Computed properties of Ba2MnS3 (P-6)

Ba2MnS3 was derived from Ba2CuSe3 (P-6; itself a randomly generated crystal) by replacing Se by S, then replacing Cu by Mn.

Method
We optimised the atoms and lattice with plane-wave PBE in VASP, keeping the symmetry. For comparison we relaxed it with the machine-learned potential SevenNet-0.

Computing times, on virtual CPUs of a shared server
Method | k-points | Work | Runs | Total CPU time
PBE (VASP) | 6×6×8 | 5 cells of 6 atoms, relaxed | 35 | 2.4 h
SevenNet-0 | n/a | 5 cells of 6 atoms, relaxed, some with phonons and elastic constants | 119 | 0.7 min
This crystal was computed as one of a series. A total includes any relaxation, mostly from another method's geometry, and further runs for band edges, spin states, other properties or references, whose cells and meshes can differ.

A machine-learned potential finds that this structure, once disturbed, distorts and gains at least 163 meV per atom. The formation energy's elemental references include antiferromagnetic fcc Mn and the S8 molecule. The spins were started parallel, and another order may lie lower.

Structure
The crystal is hexagonal, P-6 (No. 174), with a = 7.504 Å, c = 4.521 Å. Its sites are Mn 1b (0, 0, 1/2); S 3k (0.0647, 0.3369, 1/2); Ba 1f (2/3, 1/3, 1/2), 1c (1/3, 2/3, 0). Mn has 3 S at 2.32 Å.

Properties
Property | PBE | SevenNet-0
Band gap (eV) | 0.22 | n/a
Formation energy (eV/atom) | −1.275 | −1.390
Spin moment per atom (μB) | 0.83 | n/a
Volume per atom (Å³) | 36.74 | 37.68
Bulk modulus (GPa) | n/a | 25

The PBE gap is so narrow that the bands may be crossed or inverted.

Stability
At 0 K, SevenNet-0 finds a vibration that is very soft or unstable.